Relaxed surfaces of HgMgF4 (Cmc21)

Miller indices refer to the conventional cell with roughly a = 3.9 Å, b = 14.0 Å, c = 5.5 Å. A slab's termination, or an adsorbate's site, needn't be the most stable one. Unless it was free, the lattice is the bulk crystal's, which may come from another functional.

A (010) slab (32 F, 8 Hg and 8 Mg atoms), relaxed in r2SCAN+rVV10:
48
Lattice="3.8052 0 0 0 10.7576 0 0 0 27.5072" pbc="T T F"
F 0.375 1.23 7.148
F 3.438 6.609 7.149
F 0.297 4.037 7.723
F 3.516 9.416 7.723
Hg 1.943 0.001 7.791
Hg 1.869 5.38 7.792
F 2.142 2.373 8.725
F 1.671 7.753 8.726
Mg 0.232 2.401 8.855
Mg 3.581 7.78 8.855
F 0.159 0.583 9.625
F 3.655 5.963 9.625
F 0.207 3.291 10.573
F 3.605 8.671 10.573
Mg 0.042 5.1 11.338
Mg 3.771 10.48 11.339
F 1.949 4.978 11.522
F 1.864 10.359 11.523
F 3.723 1.376 12.405
F 0.091 6.754 12.405
Hg 1.871 2.703 12.452
Hg 1.943 8.083 12.452
F 0.012 4.022 13.087
F 3.801 9.4 13.087
F 1.86 1.306 14.378
F 1.955 6.686 14.378
F 1.896 4.03 15.045
Hg 0.019 5.372 15.03
F 1.915 9.409 15.044
Hg 3.794 10.75 15.03
F 3.792 2.254 15.972
F 0.031 7.633 15.971
Mg 1.89 2.383 16.116
Mg 1.932 7.762 16.116
F 1.918 0.574 16.889
F 1.943 5.953 16.888
F 1.884 3.259 17.827
F 1.919 8.638 17.827
Mg 1.917 5.079 18.621
Mg 1.919 10.458 18.622
F 0.015 5.018 18.688
F 0.017 10.396 18.691
Hg 0.017 2.68 19.608
Hg 0.011 8.06 19.609
F 1.694 1.343 19.728
F 1.686 6.722 19.727
F 2.157 3.88 20.295
F 2.151 9.259 20.296

A (010) slab (48 F, 12 Hg and 12 Mg atoms), relaxed in r2SCAN+rVV10 with the first 28 atoms held:
72
Lattice="3.8052 0 0 0 10.7576 0 0 0 34.7477" pbc="T T F"
F 0 4.021 13.107
F 0 9.4 13.107
F 1.903 1.332 14.401
F 1.903 6.711 14.401
Hg 0 0.01 15.033
Hg 0 5.388 15.033
F 1.903 4.04 15.066
F 1.903 9.418 15.066
F 0 2.263 15.995
F 0 7.642 15.995
Mg 1.903 2.402 16.149
Mg 1.903 7.781 16.149
F 1.903 0.583 16.888
F 1.903 5.961 16.888
F 1.903 3.272 17.859
F 1.903 8.651 17.859
Mg 1.903 5.091 18.599
Mg 1.903 10.47 18.599
F 0 4.953 18.753
F 0 10.331 18.753
F 1.903 1.35 19.682
Hg 0 2.699 19.714
F 1.903 6.729 19.682
Hg 0 8.078 19.714
F 1.903 4.021 20.347
F 1.903 9.4 20.347
F 0 1.332 21.641
F 0 6.711 21.641
F 0.367 1.228 7.168
F 3.438 6.607 7.168
F 0.295 4.036 7.743
F 3.511 9.415 7.743
Hg 1.939 0.002 7.811
Hg 1.867 5.38 7.811
F 2.136 2.371 8.742
F 1.669 7.749 8.742
Mg 0.226 2.401 8.876
Mg 3.579 7.779 8.876
F 0.158 0.584 9.646
F 3.647 5.963 9.646
F 0.188 3.289 10.593
F 3.617 8.668 10.593
Mg 0.027 5.099 11.359
Mg 3.778 10.478 11.359
F 1.933 4.975 11.54
F 1.872 10.355 11.54
F 3.748 1.37 12.43
F 0.057 6.749 12.43
Hg 1.876 2.705 12.475
Hg 1.929 8.084 12.475
Hg 1.903 0.012 22.282
F 3.804 4.053 22.306
Hg 1.902 5.391 22.282
F 3.804 9.432 22.306
F 1.907 2.274 23.23
F 1.907 7.653 23.23
Mg 0.004 2.406 23.38
Mg 0.004 7.785 23.38
F 0.023 0.597 24.149
F 0.024 5.976 24.15
F 3.801 3.283 25.089
F 3.801 8.662 25.089
Mg 0.011 5.104 25.882
Mg 0.011 10.483 25.881
F 1.915 5.037 25.952
F 1.915 10.422 25.952
Hg 1.912 2.703 26.871
Hg 1.914 8.087 26.872
F 3.588 1.367 26.99
F 3.588 6.746 26.99
F 0.249 3.905 27.558
F 0.247 9.284 27.557
